Relaxed structures from a DFT study of one H2 molecule in hydrogenated amorphous carbon (a-C:H) with 36% H (modelled as C96H54)

They can include metastable forms, forms that only their symmetry keeps from distorting, and reference structures, such as a clean host or a free molecule. Many lattices were held, and may come from another functional. Learned potentials proposed many of the starting structures, and made any amorphous part.

A cell of the film with one added H2 (96 C and 56 H atoms), relaxed in r2SCAN+rVV10:
152
Lattice="10.3163 0.1272 0.0438 0.1271 10.4999 -0.0639 0.0438 -0.0637 10.2282" pbc="T T T"
C 4.466 6.598 0.032
C 3.785 0.324 0.097
C 6.375 8.514 0.092
C 8.237 10.039 0.137
C 9.704 10.383 0.238
C 5.036 4.101 0.257
H 9.642 0.958 0.447
H 6.408 1.628 0.55
H 3.892 7.401 0.498
C 0.982 8.386 0.749
H 8.825 2.926 0.917
C 2.283 9.185 0.858
C 4.749 0.366 1.037
H 3.826 2.568 0.97
C 4.484 5.416 0.981
C 8.824 6.755 1.052
C 7.801 5.58 1.222
C 5.622 1.603 1.304
C 4.812 2.925 1.28
C 2.985 5.207 1.312
C 10.185 6.309 1.421
C 6.55 6.439 1.44
C 0.978 6.956 1.402
H 0.273 1.73 1.52
C 10.23 9.572 1.462
C 6.498 9.005 1.564
C 7.79 9.94 1.597
H 7.249 3.024 1.657
H 0.286 4.081 1.701
C 5.156 9.67 1.813
C 8.313 3.09 1.871
C 5.35 5.836 2.085
C 2.185 6.378 2.087
C 10.04 5.032 2.209
C 8.444 7.66 2.204
C 8.925 9.066 2.165
C 2.739 9.534 2.21
H 2.336 3.273 2.333
C 8.485 4.583 2.305
H 2.89 7.184 2.274
C 6.931 7.689 2.264
H 4.851 6.729 2.446
C 10.248 1.491 2.537
C 3.052 4.097 2.457
C 4.132 9.14 2.497
C 7.591 0.682 2.634
C 6.256 1.35 2.634
C 0.473 10.38 2.61
C 4.464 3.535 2.658
C 8.709 1.87 2.79
H 8.821 7.191 3.114
C 1.879 10.108 3.053
H 0.507 1.944 3.214
C 5.273 4.826 3.24
H 4.315 8.306 3.168
H 8.99 9.3 3.222
H 6.57 7.613 3.3
C 0.347 5.212 3.532
C 1.759 5.813 3.491
H 7.678 0.176 3.599
H 10.24 10.219 3.56
C 5.591 1.625 3.775
C 4.432 2.515 3.771
C 7.993 4.698 3.796
C 2.835 4.806 3.814
H 4.05 6.541 3.858
H 10.043 6.145 3.979
C 4.193 5.501 4.15
H 8.183 5.725 4.087
H 6.412 3.373 4.24
C 6.471 4.45 4.201
H 1.773 6.646 4.199
C 8.661 2.243 4.318
C 0.123 4.021 4.386
C 2.296 10.291 4.495
H 3.215 0.109 4.565
C 8.97 3.764 4.622
H 9.494 1.669 4.756
C 3.555 2.647 4.786
C 2.552 3.768 4.892
H 6.328 0.105 5.04
H 1.579 0.587 5.031
C 1.121 3.347 4.962
C 6.211 1.188 5.079
H 4.181 8.416 5.209
H 8.886 8.724 5.206
C 7.493 1.946 5.3
C 2.165 9.027 5.295
H 9.126 6.562 5.409
C 4.752 5.531 5.542
H 7.279 9.399 5.52
H 3.592 1.969 5.636
H 0.909 2.474 5.581
C 5.961 4.927 5.626
C 3.186 8.194 5.599
H 1.17 8.781 5.673
H 5.555 1.402 5.929
H 2.761 4.244 5.869
C 8.265 6.41 6.049
C 8.093 8.821 5.956
C 8.703 3.823 6.133
C 7.657 2.743 6.356
C 7.599 7.49 6.425
H 1.045 5.477 6.488
C 3.099 7.113 6.567
H 9.629 3.561 6.656
C 4.01 6.082 6.676
C 8.149 5.13 6.778
C 6.625 4.731 7.004
C 0.925 6.23 7.263
H 5.711 8.004 7.337
C 8.554 9.435 7.274
H 8.614 10.529 7.254
C 6.808 3.272 7.395
C 1.925 7.174 7.475
H 9.541 9.038 7.524
C 6.719 7.705 7.655
H 4.018 4.291 7.809
C 4.28 5.352 7.979
H 2.485 10.054 8
C 8.915 5.47 8.073
C 10.084 6.424 8.069
H 3.781 8.914 8.238
C 5.875 5.299 8.266
C 7.464 8.951 8.251
H 6.737 9.773 8.304
H 0.606 2.096 8.421
H 9.323 4.526 8.463
C 1.817 8.102 8.533
C 2.804 9.217 8.648
C 6.648 3.04 8.701
C 6.595 6.553 8.725
H 1.184 2.017 8.887
H 6.958 2.1 9.149
C 7.971 6.059 9.125
C 10.007 7.316 9.137
C 3.608 5.79 9.27
C 6.285 4.269 9.514
H 1.957 4.407 9.546
C 0.795 7.959 9.483
H 3.733 1.104 9.631
H 10.312 10.113 9.553
H 4.339 3.767 9.741
C 7.823 8.64 9.7
C 8.69 7.261 9.848
H 5.741 9.113 9.78
H 7.617 0.256 9.875
H 8.421 4.128 9.937
C 2.68 5.086 9.999
C 2.996 9.676 10.048
C 7.66 4.89 10.076
C 5.991 6.994 10.157

A cell of the film with one added H2 (96 C and 56 H atoms), relaxed in r2SCAN+rVV10:
152
Lattice="10.3163 0.1272 0.0438 0.1271 10.4999 -0.0639 0.0438 -0.0637 10.2282" pbc="T T T"
C 4.475 6.6 0.02
C 3.791 0.326 0.087
C 6.384 8.515 0.08
C 8.246 10.041 0.125
C 5.044 4.103 0.245
C 9.713 10.384 0.227
H 9.651 0.96 0.439
H 6.416 1.63 0.538
H 3.901 7.403 0.487
C 0.991 8.387 0.738
C 2.292 9.186 0.847
H 8.834 2.928 0.906
C 4.757 0.369 1.025
H 3.835 2.57 0.959
C 4.493 5.418 0.97
C 8.833 6.756 1.041
C 7.81 5.582 1.211
C 5.631 1.605 1.292
C 4.821 2.927 1.269
C 2.994 5.209 1.3
C 10.194 6.31 1.41
C 6.559 6.441 1.428
C 0.986 6.958 1.391
H 0.284 1.732 1.511
C 10.24 9.573 1.452
H 7.258 3.026 1.645
C 6.507 9.006 1.552
C 7.799 9.942 1.585
H 0.295 4.082 1.691
C 5.165 9.672 1.801
C 8.322 3.092 1.86
C 5.359 5.838 2.073
C 2.194 6.38 2.076
C 10.049 5.034 2.198
C 8.453 7.662 2.192
C 8.934 9.067 2.153
C 2.748 9.535 2.199
H 2.345 3.276 2.32
C 8.495 4.585 2.295
H 2.899 7.186 2.263
C 6.94 7.691 2.252
C 3.062 4.099 2.446
H 4.86 6.731 2.434
C 10.257 1.492 2.527
C 4.142 9.142 2.485
C 7.6 0.684 2.623
C 6.265 1.352 2.622
C 4.474 3.537 2.646
C 0.482 10.381 2.599
C 8.718 1.872 2.779
C 1.888 10.11 3.043
H 8.83 7.193 3.103
H 0.517 1.944 3.205
C 5.283 4.828 3.229
H 4.325 8.308 3.157
H 8.999 9.301 3.21
H 6.579 7.615 3.288
C 0.357 5.214 3.522
C 1.768 5.815 3.48
H 10.249 10.22 3.549
H 7.687 0.177 3.587
C 5.601 1.627 3.763
C 4.442 2.517 3.759
C 8.002 4.7 3.785
C 2.844 4.808 3.803
H 4.059 6.543 3.846
H 10.052 6.147 3.968
C 4.202 5.503 4.138
H 8.193 5.726 4.076
H 6.42 3.375 4.229
C 6.48 4.452 4.189
H 1.782 6.648 4.188
C 8.671 2.244 4.308
C 0.133 4.023 4.376
C 2.305 10.294 4.485
H 3.223 0.112 4.554
C 8.979 3.766 4.611
H 9.503 1.671 4.745
C 3.565 2.65 4.774
C 2.562 3.77 4.88
H 6.337 0.105 5.028
H 1.587 0.589 5.02
C 1.131 3.349 4.951
C 6.22 1.189 5.068
H 4.189 8.419 5.197
H 8.899 8.724 5.196
C 7.502 1.947 5.288
C 2.173 9.029 5.283
H 9.137 6.562 5.398
C 4.761 5.534 5.53
H 7.291 9.4 5.507
H 3.603 1.97 5.624
H 0.918 2.476 5.569
C 5.97 4.928 5.615
C 3.194 8.197 5.589
H 1.178 8.784 5.662
H 5.564 1.402 5.917
H 2.773 4.248 5.857
C 8.105 8.822 5.945
C 8.276 6.411 6.038
C 8.712 3.824 6.123
C 7.665 2.745 6.344
C 7.61 7.491 6.413
H 1.054 5.481 6.474
H 9.636 3.558 6.646
C 3.108 7.115 6.555
C 4.018 6.084 6.664
C 8.159 5.131 6.767
C 6.634 4.732 6.992
H 8.622 10.532 7.241
C 0.934 6.232 7.251
H 5.721 8.006 7.324
C 8.564 9.437 7.262
C 6.816 3.274 7.383
C 1.934 7.176 7.464
H 9.551 9.043 7.514
C 6.73 7.707 7.643
H 4.027 4.293 7.798
C 4.288 5.354 7.967
H 2.502 10.053 7.986
C 8.925 5.47 8.062
C 10.094 6.425 8.057
H 3.793 8.91 8.233
C 7.474 8.953 8.239
H 1.036 2.285 8.288
C 5.884 5.301 8.254
H 6.747 9.775 8.292
H 9.333 4.527 8.452
C 1.827 8.103 8.522
H 0.676 1.736 8.646
C 2.815 9.217 8.638
C 6.656 3.042 8.69
C 6.604 6.555 8.713
H 6.966 2.102 9.137
C 7.981 6.061 9.114
C 10.017 7.318 9.126
C 3.617 5.791 9.258
C 6.293 4.271 9.502
H 1.967 4.408 9.538
C 0.804 7.96 9.472
H 10.321 10.111 9.543
H 3.734 1.108 9.624
H 4.347 3.768 9.729
C 7.833 8.641 9.688
C 8.7 7.263 9.837
H 5.751 9.115 9.768
H 7.628 0.259 9.863
H 8.429 4.129 9.925
C 2.688 5.089 9.988
C 3.004 9.678 10.037
C 7.668 4.891 10.064
C 6 6.995 10.145

A cell of the film with one added H2 (96 C and 56 H atoms), relaxed in r2SCAN+rVV10:
152
Lattice="10.3163 0.1272 0.0438 0.1271 10.4999 -0.0639 0.0438 -0.0637 10.2282" pbc="T T T"
C 4.457 6.586 0.01
C 3.773 0.314 0.076
C 6.365 8.502 0.071
C 8.227 10.027 0.117
C 5.028 4.089 0.235
C 9.694 10.369 0.217
H 9.635 0.945 0.425
H 6.398 1.616 0.528
H 3.882 7.389 0.475
C 0.973 8.374 0.728
C 2.273 9.173 0.837
H 3.817 2.557 0.949
H 8.816 2.915 0.896
C 4.738 0.355 1.015
C 4.475 5.404 0.959
C 8.814 6.743 1.031
C 7.792 5.569 1.201
C 5.612 1.591 1.282
C 4.803 2.914 1.259
C 2.976 5.195 1.29
C 10.176 6.296 1.4
C 6.541 6.427 1.418
C 0.968 6.944 1.381
C 10.22 9.559 1.442
H 0.264 1.718 1.499
C 6.488 8.993 1.543
H 7.239 3.013 1.635
C 7.78 9.928 1.577
H 0.277 4.069 1.682
C 8.303 3.078 1.85
C 5.146 9.658 1.791
C 5.341 5.824 2.063
C 2.176 6.365 2.064
C 8.915 9.053 2.144
C 10.031 5.021 2.188
C 8.435 7.648 2.183
C 6.922 7.677 2.243
C 2.729 9.522 2.189
H 2.327 3.262 2.31
C 8.476 4.572 2.284
H 2.881 7.172 2.251
C 3.044 4.085 2.435
H 4.841 6.718 2.424
C 10.238 1.479 2.516
C 4.122 9.129 2.475
C 7.581 0.671 2.613
C 6.246 1.338 2.613
C 4.456 3.523 2.637
C 0.462 10.368 2.589
C 8.699 1.858 2.768
C 1.869 10.097 3.033
H 8.811 7.179 3.093
H 4.305 8.295 3.147
H 0.498 1.931 3.193
C 5.265 4.814 3.219
H 8.981 9.287 3.201
H 6.56 7.6 3.279
C 0.338 5.201 3.511
C 1.75 5.802 3.469
H 10.229 10.208 3.539
H 7.669 0.165 3.578
C 4.424 2.504 3.75
C 5.582 1.613 3.754
C 7.984 4.687 3.775
C 2.826 4.795 3.792
H 4.041 6.53 3.836
H 10.034 6.135 3.958
C 4.184 5.489 4.128
H 8.174 5.713 4.066
H 6.403 3.361 4.218
C 6.462 4.438 4.179
H 1.765 6.636 4.176
C 8.652 2.232 4.297
C 0.114 4.011 4.365
H 3.203 0.099 4.545
C 2.285 10.279 4.475
C 8.961 3.753 4.6
H 9.485 1.658 4.734
C 3.546 2.637 4.765
C 1.113 3.336 4.94
C 2.543 3.757 4.87
H 6.319 0.093 5.02
H 1.566 0.573 5.012
C 6.202 1.176 5.059
H 4.171 8.404 5.187
H 8.885 8.711 5.189
C 7.484 1.934 5.278
C 2.155 9.014 5.273
H 9.12 6.55 5.389
C 4.744 5.52 5.52
H 7.277 9.388 5.495
H 3.584 1.957 5.614
H 0.9 2.462 5.557
C 5.951 4.914 5.605
C 3.176 8.182 5.579
H 1.16 8.768 5.652
H 2.754 4.236 5.846
H 5.547 1.39 5.908
C 8.09 8.809 5.936
C 8.258 6.399 6.028
C 8.694 3.811 6.112
C 7.648 2.731 6.335
C 7.593 7.479 6.404
H 1.037 5.466 6.467
C 3.091 7.101 6.546
H 9.62 3.548 6.634
C 4.001 6.07 6.654
C 8.141 5.118 6.757
C 6.616 4.719 6.982
C 0.916 6.218 7.242
H 8.602 10.521 7.233
H 5.704 7.992 7.314
C 8.546 9.426 7.254
C 6.8 3.261 7.374
C 1.916 7.162 7.455
H 9.534 9.034 7.507
C 6.712 7.694 7.633
H 4.01 4.279 7.787
C 4.271 5.34 7.957
C 10.076 6.412 8.048
H 2.476 10.041 7.976
C 8.907 5.458 8.052
C 5.866 5.288 8.244
H 3.772 8.902 8.219
C 7.455 8.94 8.23
H 0.762 2.263 8.314
H 6.727 9.762 8.283
H 9.314 4.514 8.442
C 1.809 8.09 8.512
C 2.794 9.206 8.627
C 6.641 3.028 8.68
C 6.586 6.542 8.703
H 0.947 1.686 8.751
H 6.955 2.09 9.128
C 7.963 6.048 9.104
C 9.998 7.305 9.116
C 3.599 5.777 9.248
C 6.277 4.257 9.492
H 1.954 4.387 9.526
C 0.786 7.947 9.462
H 10.298 10.093 9.532
H 3.72 1.095 9.612
H 4.332 3.754 9.719
C 7.814 8.628 9.679
C 8.681 7.25 9.827
H 5.731 9.101 9.759
H 7.607 0.245 9.855
H 8.413 4.116 9.916
C 2.671 5.073 9.977
C 2.984 9.666 10.027
C 7.651 4.878 10.054
C 5.982 6.982 10.135

A cell of the film with one added H2 (96 C and 56 H atoms), relaxed in r2SCAN+rVV10:
152
Lattice="10.3163 0.1272 0.0438 0.1271 10.4999 -0.0639 0.0438 -0.0637 10.2282" pbc="T T T"
C 4.412 6.582 0.015
C 3.729 0.308 0.081
C 6.321 8.498 0.075
C 8.183 10.023 0.119
C 4.981 4.085 0.24
C 9.65 10.366 0.22
H 9.589 0.942 0.43
H 6.353 1.613 0.532
H 3.837 7.385 0.481
C 0.928 8.37 0.733
C 2.228 9.169 0.842
H 8.768 2.91 0.901
C 4.694 0.351 1.019
H 3.771 2.553 0.953
C 4.43 5.401 0.965
C 8.769 6.738 1.036
C 7.747 5.564 1.206
C 5.568 1.587 1.286
C 4.758 2.91 1.263
C 2.931 5.192 1.295
C 10.131 6.292 1.405
C 6.496 6.423 1.423
C 0.923 6.94 1.386
C 10.176 9.555 1.446
H 0.219 1.715 1.505
C 6.444 8.989 1.547
H 7.194 3.008 1.641
C 7.736 9.924 1.58
H 0.231 4.064 1.686
C 5.102 9.654 1.795
C 8.257 3.074 1.855
C 5.296 5.82 2.068
C 2.131 6.362 2.071
C 8.87 9.05 2.147
C 9.986 5.016 2.193
C 8.39 7.644 2.187
C 6.877 7.673 2.247
C 2.685 9.518 2.194
H 2.281 3.258 2.314
C 8.431 4.567 2.289
H 2.836 7.168 2.258
C 2.998 4.081 2.44
H 4.797 6.713 2.429
C 10.193 1.475 2.521
C 4.078 9.125 2.479
C 7.536 0.666 2.617
C 6.201 1.334 2.616
C 4.41 3.519 2.641
C 0.418 10.364 2.594
C 8.654 1.854 2.773
C 1.825 10.092 3.037
H 8.766 7.175 3.098
H 0.453 1.927 3.199
C 5.219 4.81 3.224
H 4.261 8.291 3.152
H 8.936 9.284 3.204
H 6.516 7.597 3.283
C 0.293 5.196 3.517
C 1.704 5.797 3.475
H 10.185 10.203 3.543
H 7.623 0.16 3.582
C 5.537 1.609 3.758
C 4.378 2.499 3.754
C 7.938 4.682 3.78
C 2.781 4.79 3.797
H 3.996 6.525 3.841
H 9.988 6.13 3.963
C 4.139 5.485 4.133
H 8.129 5.709 4.071
H 6.357 3.357 4.223
C 6.416 4.433 4.184
H 1.719 6.63 4.182
C 8.607 2.227 4.302
C 0.069 4.005 4.37
H 3.159 0.093 4.55
C 2.241 10.275 4.48
C 8.915 3.748 4.605
H 9.439 1.653 4.739
C 3.501 2.631 4.769
C 1.067 3.331 4.946
C 2.498 3.752 4.875
H 6.273 0.088 5.022
H 1.523 0.57 5.016
C 6.156 1.171 5.062
H 4.125 8.4 5.191
H 8.833 8.707 5.189
C 7.438 1.929 5.283
C 2.109 9.01 5.278
H 9.073 6.545 5.393
C 4.698 5.515 5.525
H 7.226 9.383 5.502
H 3.539 1.951 5.618
H 0.854 2.458 5.563
C 5.906 4.91 5.61
C 3.13 8.177 5.583
H 1.114 8.765 5.657
H 5.501 1.384 5.912
H 2.709 4.229 5.851
C 8.04 8.804 5.939
C 8.212 6.393 6.033
C 8.648 3.806 6.117
C 7.601 2.727 6.339
C 7.545 7.473 6.408
H 0.991 5.462 6.47
H 9.573 3.54 6.641
C 3.045 7.096 6.55
C 3.955 6.065 6.659
C 8.095 5.113 6.762
C 6.571 4.714 6.987
C 0.871 6.213 7.247
H 8.56 10.513 7.236
H 5.658 7.988 7.319
C 8.501 9.419 7.256
C 6.754 3.256 7.379
C 1.871 7.157 7.459
H 9.487 9.022 7.507
C 6.666 7.689 7.638
H 3.964 4.274 7.794
C 4.225 5.336 7.962
H 2.44 10.033 7.979
C 8.861 5.453 8.057
C 10.031 6.407 8.053
C 5.821 5.283 8.249
H 3.73 8.891 8.228
C 7.411 8.935 8.234
H 0.97 2.326 8.264
H 6.683 9.757 8.287
H 9.268 4.509 8.447
C 1.764 8.085 8.517
C 2.752 9.199 8.632
H 0.786 1.726 8.669
C 6.594 3.024 8.685
C 6.541 6.537 8.708
H 6.907 2.085 9.133
C 7.917 6.043 9.109
C 9.954 7.3 9.121
C 3.554 5.774 9.253
C 6.231 4.253 9.497
H 1.904 4.39 9.533
C 0.741 7.942 9.467
H 10.256 10.091 9.536
H 3.673 1.09 9.617
H 4.285 3.751 9.723
C 7.77 8.624 9.682
C 8.636 7.245 9.831
H 5.688 9.097 9.763
H 7.563 0.241 9.857
H 8.367 4.112 9.921
C 2.625 5.072 9.983
C 2.94 9.661 10.032
C 7.606 4.874 10.059
C 5.937 6.978 10.14

A cell of the film with one added H2 (96 C and 56 H atoms), relaxed in r2SCAN+rVV10:
152
Lattice="10.3163 0.1272 0.0438 0.1271 10.4999 -0.0639 0.0438 -0.0637 10.2282" pbc="T T T"
C 4.496 6.607 0.027
C 3.801 0.334 0.108
C 6.407 8.524 0.089
C 8.272 10.046 0.137
C 9.739 10.39 0.239
C 5.068 4.11 0.251
H 9.678 0.966 0.448
H 6.432 1.633 0.537
H 3.92 7.41 0.493
C 1.01 8.391 0.755
H 8.864 2.937 0.915
C 2.311 9.187 0.867
C 4.775 0.376 1.037
H 3.856 2.581 0.965
C 4.515 5.426 0.976
C 8.854 6.762 1.053
C 7.832 5.589 1.221
C 5.651 1.612 1.296
C 4.844 2.936 1.274
C 3.016 5.216 1.307
C 10.215 6.315 1.421
C 6.581 6.449 1.437
C 1.007 6.963 1.404
H 0.312 1.735 1.52
C 10.262 9.579 1.466
H 7.285 3.03 1.649
C 6.53 9.014 1.562
C 7.823 9.95 1.596
H 0.318 4.088 1.702
C 5.187 9.678 1.811
C 8.348 3.099 1.868
C 5.38 5.847 2.08
C 2.217 6.386 2.083
C 10.072 5.04 2.207
C 8.475 7.669 2.203
C 8.955 9.074 2.166
C 2.77 9.539 2.217
H 2.369 3.284 2.328
C 8.517 4.592 2.303
H 2.922 7.193 2.268
C 6.962 7.699 2.261
H 4.88 6.74 2.439
C 10.284 1.499 2.537
C 3.085 4.108 2.452
C 4.165 9.149 2.499
C 7.625 0.694 2.631
C 6.291 1.364 2.623
C 0.504 10.387 2.614
C 4.497 3.547 2.651
C 8.745 1.88 2.787
H 8.85 7.2 3.114
C 1.911 10.116 3.06
H 0.544 1.952 3.214
C 5.306 4.837 3.236
H 4.352 8.316 3.171
H 9.019 9.308 3.223
H 6.599 7.622 3.297
C 0.381 5.223 3.53
C 1.792 5.823 3.488
H 7.704 0.19 3.597
H 10.269 10.23 3.563
C 5.629 1.644 3.763
C 4.466 2.527 3.761
C 8.027 4.709 3.793
C 2.868 4.816 3.809
H 4.082 6.552 3.853
H 10.076 6.156 3.976
C 4.226 5.511 4.145
H 8.217 5.736 4.082
H 6.444 3.385 4.236
C 6.504 4.461 4.197
H 1.807 6.657 4.195
C 8.701 2.256 4.315
C 0.159 4.033 4.384
C 2.329 10.303 4.501
H 3.249 0.119 4.567
C 9.007 3.777 4.619
H 9.533 1.683 4.752
C 3.59 2.657 4.778
C 2.587 3.778 4.887
H 1.615 0.602 5.035
C 1.156 3.358 4.959
H 6.332 0.137 5.072
C 6.244 1.225 5.071
H 4.209 8.419 5.204
H 8.906 8.74 5.196
C 7.534 1.963 5.292
C 2.197 9.041 5.304
H 9.155 6.578 5.404
C 4.784 5.542 5.538
H 7.304 9.421 5.529
H 3.63 1.977 5.626
H 0.943 2.487 5.58
C 5.992 4.937 5.622
C 3.215 8.204 5.604
H 1.203 8.801 5.689
H 5.592 1.486 5.903
H 2.799 4.253 5.863
C 8.295 6.425 6.046
C 8.12 8.835 5.954
C 8.74 3.838 6.131
C 7.696 2.757 6.352
C 7.626 7.503 6.42
H 1.072 5.488 6.484
C 3.13 7.121 6.57
H 9.666 3.578 6.655
C 4.041 6.09 6.673
C 8.181 5.143 6.774
C 6.658 4.742 6.999
H 4.722 10.472 7.019
C 0.954 6.238 7.262
H 5.743 8.024 7.342
C 8.595 9.438 7.272
H 8.661 10.533 7.258
C 6.844 3.284 7.389
C 1.955 7.178 7.48
H 9.58 9.033 7.513
H 4.828 0.406 7.643
C 6.752 7.717 7.654
H 4.051 4.297 7.806
C 4.312 5.359 7.975
H 2.543 10.034 7.995
C 8.945 5.48 8.071
C 10.114 6.432 8.069
C 5.907 5.309 8.261
H 3.813 8.879 8.273
C 7.506 8.957 8.251
H 6.785 9.782 8.305
H 9.35 4.535 8.459
C 1.846 8.099 8.543
C 6.683 3.05 8.695
C 6.625 6.563 8.722
C 2.837 9.204 8.663
H 6.998 2.112 9.143
C 8.001 6.069 9.124
C 10.036 7.322 9.139
C 3.639 5.796 9.265
C 6.317 4.278 9.508
H 1.993 4.408 9.543
C 0.823 7.961 9.49
H 10.347 10.116 9.556
H 3.727 1.124 9.66
H 4.372 3.776 9.734
C 7.859 8.646 9.7
C 8.721 7.268 9.849
H 5.777 9.126 9.775
H 7.653 0.263 9.873
H 8.452 4.138 9.935
C 2.711 5.093 9.995
C 7.69 4.899 10.073
C 3.019 9.679 10.057
C 6.021 7.004 10.153

A cell of the film with one added H2 (96 C and 56 H atoms), relaxed in r2SCAN+rVV10:
152
Lattice="10.3738 -0.4074 0.0227 -0.4017 10.5563 0.1752 0.0237 0.1785 10.1646" pbc="T T T"
C 5.768 2.32 0.229
C 5.97 4.819 0.242
C 5.148 7.209 0.185
C 3.747 9.307 0.319
H 1.259 9.361 0.303
C 4.979 3.683 0.377
C 4.975 1.031 0.642
C 3.403 1.383 0.566
H 9.663 6.018 0.697
C 6.173 6.203 0.83
C 0.764 2.183 0.861
H 10.135 2.207 0.937
H 6.659 2.403 0.856
H 7.208 8.911 0.871
H 2.091 6.352 0.978
C 8.716 6.443 1.031
H 2.847 0.59 1.079
C 3.161 6.238 1.124
C 4.554 8.315 1.149
H 3.029 9.669 1.05
C 3.071 2.631 1.269
H 1.248 7.888 1.294
H 0.711 1.229 1.413
C 1.823 3.048 1.464
C 4.091 3.642 1.556
H 1.085 5.065 1.944
C 6.917 8.926 1.924
C 5.402 0.304 1.991
C 3.305 4.902 1.986
H 7.401 1.137 2.112
C 3.703 7.383 2.081
C 5.432 9.282 2.066
C 8.58 7.007 2.241
H -0.343 9.504 2.205
C 1.85 4.344 2.252
C 1.42 8.307 2.271
H 4.734 3.315 2.381
C 6.153 6.434 2.371
H 7.573 9.658 2.403
H 4.515 0.288 2.646
C 7.21 7.565 2.632
C 6.54 0.956 2.769
H 6.56 5.538 2.866
C 2.596 8.081 2.876
C 0.193 8.86 2.915
H 9.466 4.537 2.981
C 4.694 6.676 3.057
C 9.74 7.185 3.144
H 5.199 9 3.095
C 3.971 5.286 3.337
H 8.35 2.889 3.423
H 6.894 0.185 3.469
H 4.831 4.638 3.535
H 1.199 0.133 3.696
C 6.382 2.135 3.681
H 7.23 7.784 3.708
C 1.803 4.125 3.771
H 2.102 3.072 3.928
C -0.103 6.642 3.899
C 7.431 2.902 4
C 9.807 4.838 3.979
C 0.529 9.657 4.164
H -0.027 3.259 4.29
C 2.709 8.424 4.309
H 4.509 3.009 4.361
C 2.941 4.901 4.407
C 4.854 7.312 4.4
C 0.452 4.233 4.488
H 0.782 6.882 4.486
H 8.924 4.777 4.61
C 5.287 2.314 4.692
H -0.357 9.753 4.802
H 4.758 1.377 4.893
C 1.691 9.106 4.937
H 5.764 7.071 4.951
C 3.87 7.97 5.047
C 7.367 3.462 5.4
H 9.043 2.154 5.51
H 7.335 4.558 5.475
H 5.56 10.332 5.595
C 3.078 4.68 5.743
H 5.039 5.475 5.784
H 8.782 6.7 5.832
C 6.06 2.843 5.933
C 0.634 4.228 5.986
C 6.698 0.245 6.063
H 3.679 10.397 6.091
C 8.556 2.837 6.215
H 7.74 9.218 6.2
C 1.807 9.493 6.327
H 3.788 2.043 6.547
C 1.901 4.196 6.545
C 4.379 4.952 6.48
C 4.006 8.337 6.51
H 9.66 0.693 6.595
C 7.447 10.203 6.561
C 6.504 1.567 6.748
H 5.075 8.559 6.668
C 9.726 3.719 6.837
C 8.529 6.251 6.787
H -0.247 9.579 6.811
C 3.244 9.643 6.764
C 5.171 3.661 6.948
C 0.767 9.784 7.143
C 8.76 0.509 7.208
H 2.469 1.187 7.305
C 7.928 1.859 7.279
C 9.092 5.017 7.333
C 4.305 2.485 7.395
C 4.058 5.89 7.628
C 3.694 7.302 7.582
H 7.086 7.677 7.598
C 7.641 6.748 7.683
C 5.469 1.579 7.929
C 2.074 3.606 7.909
H 9.795 1.95 7.991
C 2.645 0.632 8.224
C 9.991 2.988 8.178
C 3.358 10.145 8.181
C 5.712 3.889 8.385
C 9.294 -0.095 8.532
C 4.997 0.29 8.506
C 3.35 2.982 8.496
C 1.014 10.327 8.537
C 0.989 3.209 8.607
C 8.626 4.843 8.589
H 8.954 9.372 8.555
C 7.731 2.369 8.718
C 3.374 7.688 8.846
C 6.226 2.543 8.913
C 4.019 5.469 8.916
C 7.599 5.887 8.923
H 1.412 6.261 8.974
C 0.358 0.636 9.091
C 8.813 3.451 9.087
C 6.434 4.975 9.13
C 4.345 4.034 9.17
H 0.747 5.982 9.166
C 2.998 9.046 9.238
H 8.54 -0.004 9.321
C 2.737 1.743 9.313
H 0.905 8.273 9.296
H 7.995 1.551 9.391
C 1.173 2.037 9.535
H 5.642 7.849 9.475
C 1.464 9.199 9.455
C 4.996 0.098 9.828
C 3.845 6.634 9.876
H 7.543 7.75 9.941
H 0.249 0.177 10.08
H 9.016 3.415 10.16
C 7.584 6.706 10.266
